Relaxed surfaces of YOsAl2 (Cmcm)

Miller indices refer to the conventional cell with roughly a = 4.0 Å, b = 10.2 Å, c = 7.2 Å. A slab's termination, or an adsorbate's site, needn't be the most stable one. Unless it was free, the lattice is the bulk crystal's, which may come from another functional.

A (010) slab (8 Al, 4 Os and 4 Y atoms), relaxed in RPBE:
16
Lattice="4.1328 0 0 0 7.3652 0 0 0 24.3307" pbc="T T F"
Y 0 1.841 7.853
Al 2.066 4.161 8.671
Al 2.066 6.887 8.671
Os 0 5.524 9.228
Os 2.066 1.841 9.783
Al 0 0.373 10.603
Al 0 3.309 10.603
Y 2.066 5.524 11.535
Y 2.066 1.841 12.795
Al 0 4.056 13.727
Al 0 6.992 13.727
Os 2.066 5.524 14.548
Os 0 1.841 15.102
Al 2.066 0.479 15.66
Al 2.066 3.204 15.66
Y 0 5.524 16.477

A (010) slab with N added as an adsorbate (16 Al, 1 N, 8 Os and 8 Y atoms), relaxed in RPBE with the first 18 atoms held:
33
Lattice="-8.2657 0 0 -4.1328 -7.3652 0 0 0 24.3307" pbc="T T F"
Y -8.266 -5.524 6.603
Y -4.133 -5.524 6.603
Al -6.199 -3.204 7.421
Al -2.066 -3.204 7.421
Al -6.199 -0.479 7.421
Al -2.066 -0.479 7.421
Os -8.266 -1.841 7.978
Os -4.133 -1.841 7.978
Os -10.332 -5.524 8.533
Os -6.199 -5.524 8.533
Al -8.266 -6.992 9.353
Al -4.133 -6.992 9.353
Al -8.266 -4.056 9.353
Al -4.133 -4.056 9.353
Y -6.199 -1.841 10.285
Y -2.066 -1.841 10.285
Y -10.332 -5.524 11.545
Y -6.199 -5.524 11.545
Al -8.265 -3.289 12.489
Al -4.134 -3.289 12.489
Al -8.302 -0.393 12.527
Al -4.096 -0.393 12.527
Os -6.199 -1.823 13.236
Os -2.066 -1.933 13.285
Os -8.223 -5.518 13.835
Os -4.175 -5.518 13.835
Al -10.332 -6.906 14.351
Al -10.332 -4.245 14.374
Al -6.199 -4.11 14.413
Al -6.199 -6.882 14.565
Y -8.292 -1.861 15.344
Y -4.106 -1.861 15.344
N -2.066 -1.105 15.528

A (010) slab with N added as an adsorbate (16 Al, 1 N, 8 Os and 8 Y atoms), relaxed in RPBE with the first 18 atoms held:
33
Lattice="-8.2657 0 0 -4.1328 -7.3652 0 0 0 24.3307" pbc="T T F"
Y -8.266 -5.524 6.603
Y -4.133 -5.524 6.603
Al -6.199 -3.204 7.421
Al -2.066 -3.204 7.421
Al -6.199 -0.479 7.421
Al -2.066 -0.479 7.421
Os -8.266 -1.841 7.978
Os -4.133 -1.841 7.978
Os -10.332 -5.524 8.533
Os -6.199 -5.524 8.533
Al -8.266 -6.992 9.353
Al -4.133 -6.992 9.353
Al -8.266 -4.056 9.353
Al -4.133 -4.056 9.353
Y -6.199 -1.841 10.285
Y -2.066 -1.841 10.285
Y -10.332 -5.524 11.545
Y -6.199 -5.524 11.545
Al -8.282 -0.326 12.41
Al -4.117 -0.327 12.411
Al -8.305 -3.237 12.613
Al -4.094 -3.237 12.612
Os -6.2 -1.745 13.062
Os -2.066 -1.64 13.296
Os -8.392 -5.556 13.877
Os -4.007 -5.556 13.877
Al -6.2 -4.086 14.241
Al -10.333 -3.902 14.376
Al -6.2 -6.726 14.451
Al -10.332 -6.426 15.35
Y -7.986 -1.44 15.376
Y -4.414 -1.441 15.376
N -6.2 -0.651 16.295

A (010) slab (16 Al, 8 Os and 8 Y atoms), relaxed in RPBE with the first 18 atoms held:
32
Lattice="-8.2657 0 0 -4.1328 -7.3652 0 0 0 24.3307" pbc="T T F"
Y -8.266 -5.524 6.603
Y -4.133 -5.524 6.603
Al -6.199 -3.204 7.421
Al -2.066 -3.204 7.421
Al -6.199 -0.479 7.421
Al -2.066 -0.479 7.421
Os -8.266 -1.841 7.978
Os -4.133 -1.841 7.978
Os -10.332 -5.524 8.533
Os -6.199 -5.524 8.533
Al -8.266 -6.992 9.353
Al -4.133 -6.992 9.353
Al -8.266 -4.056 9.353
Al -4.133 -4.056 9.353
Y -6.199 -1.841 10.285
Y -2.066 -1.841 10.285
Y -10.332 -5.524 11.545
Y -6.199 -5.524 11.545
Al -8.264 -3.306 12.475
Al -4.134 -3.306 12.475
Al -8.268 -0.373 12.478
Al -4.131 -0.373 12.478
Os -6.2 -1.83 13.302
Os -2.066 -1.842 13.301
Os -8.262 -5.521 13.855
Os -4.138 -5.521 13.855
Al -10.332 -6.879 14.407
Al -6.2 -6.888 14.405
Al -10.333 -4.159 14.402
Al -6.2 -4.151 14.396
Y -8.266 -1.836 15.229
Y -4.133 -1.836 15.229
